Computed properties of La4H8BrCl3 (Pm)

This crystal was built from LaH2I (R-3m; itself a constructed crystal) by replacing I by Br, then replacing 75% of the Br by Cl in an ordered pattern.

How was it computed?
We optimised the atoms and lattice with plane-wave HSE06+D3 in VASP, keeping the symmetry. For comparison we relaxed it with r2SCAN+D3(BJ) (VASP) and rev-vdW-DF2 (VASP).

Computing times, on virtual CPUs of a shared Intel Xeon server
Method | k-points | One run
HSE06+D3 (VASP) | 5×3×2 | 9 min on 16 CPUs
rev-vdW-DF2 (VASP) | 6×4×2 | 2.9 min on 8 CPUs
r2SCAN+D3(BJ) (VASP) | 6×4×2 | 4.2 min on 4 CPUs
r2SCANh (VASP) | 3×2×1 | 3.8 min on 2 CPUs
One run is the wall time to compute the 16-atom cell from scratch, at fixed geometry with those k-points, plus any analysis of its bands, orbitals and charges, which differs between methods. Semilocal runs correct the energies, forces and stresses of HSE06+D3 (VASP) for a coarse k-mesh, and a single run's time leaves them out.

The formation energy's elemental references include the Br2 molecule. HSE06+D3 (VASP): In tests on layered crystals, this functional mostly had a layer's own lattice within 1%, but put the layers 2 to 3% too far apart. The HSE06+D3 k-mesh is coarse, which can put its gap about 0.05 eV off.

Where are the atoms?
Monoclinic, Pm (No. 6), with a = 6.916 Å, b = 3.994 Å, c = 10.538 Å, β = 102.6°
H 1a (0.188, 0, 0.5652), 1b (0.688, 1/2, 0.5651), 1b (0.312, 1/2, 0.4353), 1a (0.813, 0, 0.4385), 1b (0.953, 1/2, 0.3577), 1a (0.452, 0, 0.3561), 1a (0.548, 0, 0.6448), 1b (0.048, 1/2, 0.6456)
Cl 1a (0.282, 0, 0.8430), 1b (0.779, 1/2, 0.8438), 1a (0.721, 0, 0.1589)
Br 1b (0.214, 1/2, 0.1404)
La 1a (0.110, 0, 0.3331), 1b (0.613, 1/2, 0.3324), 1b (0.390, 1/2, 0.6694), 1a (0.890, 0, 0.6708)

What does the calculation predict?
Property | HSE06+D3 | r2SCAN+D3(BJ) | rev-vdW-DF2
Band gap (eV) | 3.19 | 2.65 | 2.26
Formation energy (eV/atom) | n/a | −1.436 | −1.303
Volume per atom (Å³) | 17.76 | 17.57 | 17.53
Harmonic-mean electron mass (m_e) | n/a | 2.496 | 3.034
Harmonic-mean hole mass (m_e) | n/a | 0.52 | 0.55

In HSE06+D3 the gap is indirect; the valence edge is mainly H s and La f.